Relaxed structures: Fm-3m Al(111) on Fm-3m ErSb(100)

22 cells of Al(111) on 8 of ErSb(100), with [2-1-1] along [01-3]; the film is strained by +1.3% and −1.9% in the plane and +0.4% along its normal. The learned potential PET-MAD placed the film on the substrate, for up to three pairs of terminations. DFT then relaxed up to 6 Å on each side of the interface, with the rest of the substrate held and the rest of the film rigid, and the same atoms of each slab alone.

The interface (Al132Er32Sb32), relaxed in r2SCAN+rVV10:
196
Lattice="4.3272 8.6544 0 -12.9816 8.6544 0 0 0 38.4" pbc="T T F"
Sb -0.003 0.008 7.326
Sb -4.331 4.335 7.326
Sb -0.003 4.335 7.326
Sb -8.658 8.663 7.326
Sb -4.331 8.663 7.326
Sb -0.003 8.663 7.326
Sb -8.658 12.99 7.326
Sb -4.331 12.99 7.326
Er -2.168 2.173 7.592
Er -6.495 6.5 7.592
Er -2.168 6.5 7.592
Er 2.159 6.5 7.592
Er -10.822 10.827 7.592
Er -6.495 10.827 7.592
Er -2.168 10.827 7.592
Er -6.495 15.154 7.592
Er -0.001 0.006 10.504
Er -4.328 4.333 10.504
Er -0.001 4.333 10.504
Er -8.655 8.661 10.504
Er -4.328 8.661 10.504
Er -0.001 8.661 10.504
Er -8.655 12.988 10.504
Er -4.328 12.988 10.504
Sb -2.166 2.171 10.588
Sb -6.493 6.498 10.588
Sb -2.166 6.498 10.588
Sb 2.162 6.498 10.588
Sb -10.82 10.825 10.588
Sb -6.493 10.825 10.588
Sb -2.166 10.825 10.588
Sb -6.493 15.152 10.588
Sb -0.003 0.005 13.585
Er -2.164 2.17 13.627
Sb -4.322 4.332 13.581
Sb 0.002 4.336 13.591
Er -6.488 6.493 13.597
Er -2.155 6.498 13.613
Er 2.164 6.501 13.63
Sb -8.658 8.658 13.581
Sb -4.327 8.664 13.593
Sb 0.002 8.664 13.592
Er -10.824 10.827 13.617
Er -6.497 10.829 13.599
Er -2.164 10.825 13.61
Sb -8.661 12.994 13.586
Sb -4.331 12.989 13.576
Er -6.495 15.151 13.616
Er -4.366 4.297 16.614
Er -0.006 4.321 16.633
Sb -6.488 6.487 16.634
Er -12.969 8.669 16.616
Er -8.62 8.665 16.609
Er -4.352 8.663 16.642
Er -0.036 8.666 16.638
Sb -6.486 10.844 16.64
Er -8.611 13.024 16.624
Er -4.318 12.998 16.602
Sb -2.164 2.157 16.73
Sb -2.196 6.477 16.667
Sb -10.785 10.835 16.683
Sb -2.19 10.814 16.685
Sb -6.47 15.183 16.72
Sb 2.147 6.508 16.751
Al -6.351 5.865 19.388
Al -1.409 6.273 19.369
Al 0.714 10.602 19.438
Al -11.712 11 19.399
Al -6.785 11.408 19.404
Al -1.834 11.796 19.432
Al -6.964 14.135 19.446
Al -9.514 15.325 19.393
Al -1.255 3.522 19.535
Al -8.937 7.054 19.501
Al -11.485 8.238 19.547
Al -6.562 8.639 19.47
Al -1.649 9.041 19.508
Al -4.223 10.214 19.539
Al -1.054 0.772 19.559
Al 1.119 5.096 19.56
Al -3.999 7.457 19.589
Al 0.907 7.857 19.586
Al -9.149 9.817 19.561
Al -9.319 12.57 19.643
Al -3.813 4.698 19.66
Al -4.406 12.962 19.685
Al -1.989 2.076 21.848
Al -7.28 7.186 21.807
Al -2.345 7.58 21.834
Al -0.011 9.155 21.848
Al -12.402 9.542 21.849
Al -7.484 9.937 21.828
Al -2.567 10.34 21.83
Al -7.885 15.441 21.831
Al -4.537 3.242 21.866
Al 0.388 3.64 21.851
Al -2.14 4.839 21.863
Al -4.739 6.004 21.881
Al 0.179 6.394 21.862
Al 2.578 7.971 21.855
Al -9.818 8.366 21.865
Al -4.923 8.763 21.857
Al -10.057 11.115 21.871
Al -5.129 11.508 21.883
Al -7.666 12.693 21.852
Al -2.738 13.093 21.859
Al -10.221 13.891 21.868
Al -5.325 14.278 21.876
Al -0.327 2.215 24.181
Al -2.883 3.395 24.181
Al -5.441 4.575 24.181
Al -0.523 4.969 24.181
Al -7.997 5.755 24.181
Al -3.08 6.149 24.181
Al 1.837 6.542 24.181
Al -5.637 7.329 24.181
Al -0.72 7.722 24.181
Al -8.194 8.509 24.181
Al -3.277 8.902 24.181
Al 1.64 9.296 24.181
Al -10.751 9.689 24.181
Al -5.834 10.083 24.181
Al -0.917 10.476 24.181
Al -8.391 11.263 24.181
Al -3.474 11.656 24.181
Al -10.948 12.443 24.181
Al -6.031 12.836 24.181
Al -8.588 14.016 24.181
Al -6.227 15.59 24.181
Al -8.784 16.77 24.181
Al -1.048 0.773 26.488
Al -1.244 3.526 26.488
Al -3.801 4.706 26.488
Al 1.116 5.1 26.488
Al -6.358 5.887 26.488
Al -1.441 6.28 26.488
Al -8.915 7.067 26.488
Al -3.998 7.46 26.488
Al 0.919 7.853 26.488
Al -11.472 8.247 26.488
Al -6.555 8.64 26.488
Al -1.638 9.034 26.488
Al -9.112 9.82 26.488
Al -4.195 10.214 26.488
Al 0.722 10.607 26.488
Al -11.669 11.001 26.488
Al -6.752 11.394 26.488
Al -1.835 11.787 26.488
Al -9.309 12.574 26.488
Al -4.391 12.967 26.488
Al -6.949 14.148 26.488
Al -9.505 15.328 26.488
Al -1.981 2.084 28.789
Al -4.538 3.264 28.789
Al 0.379 3.657 28.789
Al -2.178 4.837 28.789
Al -4.735 6.017 28.789
Al 0.182 6.411 28.789
Al -7.292 7.198 28.789
Al -2.375 7.591 28.789
Al 2.543 7.984 28.789
Al -9.849 8.378 28.789
Al -4.932 8.771 28.789
Al -0.014 9.165 28.789
Al -12.406 9.558 28.789
Al -7.489 9.951 28.789
Al -2.571 10.345 28.789
Al -10.046 11.131 28.789
Al -5.128 11.525 28.789
Al -7.685 12.705 28.789
Al -2.768 13.098 28.789
Al -10.242 13.885 28.789
Al -5.325 14.278 28.789
Al -7.882 15.459 28.789
Al -0.353 2.212 31.112
Al -2.91 3.392 31.112
Al -5.467 4.572 31.112
Al -0.55 4.965 31.112
Al -8.024 5.752 31.112
Al -3.107 6.145 31.112
Al 1.81 6.539 31.112
Al -5.664 7.325 31.112
Al -0.747 7.719 31.112
Al -8.221 8.506 31.112
Al -3.304 8.899 31.112
Al 1.614 9.293 31.112
Al -10.778 9.686 31.112
Al -5.861 10.079 31.112
Al -0.943 10.473 31.112
Al -8.418 11.259 31.112
Al -3.5 11.653 31.112
Al -10.975 12.44 31.112
Al -6.057 12.833 31.112
Al -8.614 14.013 31.112
Al -6.254 15.587 31.112
Al -8.811 16.767 31.112

The strained slab of Fm-3m Al(111) alone (Al132), relaxed in r2SCAN+rVV10:
132
Lattice="4.3272 8.6544 0 -12.9816 8.6544 0 0 0 25.6" pbc="T T F"
Al -1.052 0.765 7.023
Al -1.249 3.518 7.023
Al -3.806 4.699 7.023
Al 1.111 5.092 7.023
Al -6.363 5.879 7.023
Al -1.446 6.272 7.023
Al -8.92 7.059 7.023
Al -4.003 7.452 7.023
Al 0.915 7.846 7.023
Al -11.477 8.239 7.023
Al -6.559 8.632 7.023
Al -1.642 9.026 7.023
Al -9.116 9.812 7.023
Al -4.199 10.206 7.023
Al 0.718 10.599 7.023
Al -11.674 10.993 7.023
Al -6.756 11.386 7.023
Al -1.839 11.779 7.023
Al -9.313 12.566 7.023
Al -4.396 12.96 7.023
Al -6.953 14.14 7.023
Al -9.51 15.32 7.023
Al -1.977 2.077 9.346
Al -4.534 3.257 9.346
Al 0.384 3.65 9.346
Al -2.173 4.83 9.346
Al -4.73 6.01 9.346
Al 0.187 6.404 9.346
Al -7.287 7.191 9.346
Al -2.37 7.584 9.346
Al 2.547 7.977 9.346
Al -9.844 8.371 9.346
Al -4.927 8.764 9.346
Al -0.01 9.157 9.346
Al -12.401 9.551 9.346
Al -7.484 9.944 9.346
Al -2.567 10.338 9.346
Al -10.041 11.124 9.346
Al -5.124 11.518 9.346
Al -7.681 12.698 9.346
Al -2.763 13.091 9.346
Al -10.238 13.878 9.346
Al -5.32 14.271 9.346
Al -7.877 15.452 9.346
Al -0.361 2.214 11.647
Al -2.918 3.394 11.647
Al -5.475 4.574 11.647
Al -0.558 4.968 11.647
Al -8.032 5.754 11.647
Al -3.115 6.148 11.647
Al 1.802 6.541 11.647
Al -5.672 7.328 11.647
Al -0.755 7.721 11.647
Al -8.229 8.508 11.647
Al -3.312 8.901 11.647
Al 1.606 9.295 11.647
Al -10.786 9.688 11.647
Al -5.869 10.081 11.647
Al -0.951 10.475 11.647
Al -8.426 11.262 11.647
Al -3.508 11.655 11.647
Al -10.983 12.442 11.647
Al -6.065 12.835 11.647
Al -8.622 14.015 11.647
Al -6.262 15.589 11.647
Al -8.819 16.769 11.647
Al -1.083 0.771 13.954
Al -1.279 3.525 13.954
Al -3.836 4.705 13.954
Al 1.081 5.099 13.954
Al -6.393 5.885 13.954
Al -1.476 6.279 13.954
Al -8.95 7.066 13.954
Al -4.033 7.459 13.954
Al 0.884 7.852 13.954
Al -11.507 8.246 13.954
Al -6.59 8.639 13.954
Al -1.673 9.032 13.954
Al -9.147 9.819 13.954
Al -4.23 10.213 13.954
Al 0.688 10.606 13.954
Al -11.704 10.999 13.954
Al -6.787 11.393 13.954
Al -1.869 11.786 13.954
Al -9.344 12.573 13.954
Al -4.426 12.966 13.954
Al -6.983 14.146 13.954
Al -9.54 15.327 13.954
Al -2.016 2.082 16.254
Al -4.573 3.263 16.254
Al 0.344 3.656 16.254
Al -2.213 4.836 16.254
Al -4.77 6.016 16.254
Al 0.147 6.41 16.254
Al -7.327 7.196 16.254
Al -2.409 7.59 16.254
Al 2.508 7.983 16.254
Al -9.884 8.377 16.254
Al -4.967 8.77 16.254
Al -0.049 9.163 16.254
Al -12.441 9.557 16.254
Al -7.524 9.95 16.254
Al -2.606 10.343 16.254
Al -10.081 11.13 16.254
Al -5.163 11.524 16.254
Al -7.72 12.704 16.254
Al -2.803 13.097 16.254
Al -10.277 13.884 16.254
Al -5.36 14.277 16.254
Al -7.917 15.457 16.254
Al -0.388 2.21 18.577
Al -2.945 3.39 18.577
Al -5.502 4.571 18.577
Al -0.585 4.964 18.577
Al -8.059 5.751 18.577
Al -3.142 6.144 18.577
Al 1.776 6.538 18.577
Al -5.699 7.324 18.577
Al -0.781 7.718 18.577
Al -8.256 8.505 18.577
Al -3.338 8.898 18.577
Al 1.579 9.291 18.577
Al -10.813 9.685 18.577
Al -5.895 10.078 18.577
Al -0.978 10.471 18.577
Al -8.452 11.258 18.577
Al -3.535 11.652 18.577
Al -11.009 12.438 18.577
Al -6.092 12.832 18.577
Al -8.649 14.012 18.577
Al -6.289 15.585 18.577
Al -8.846 16.765 18.577
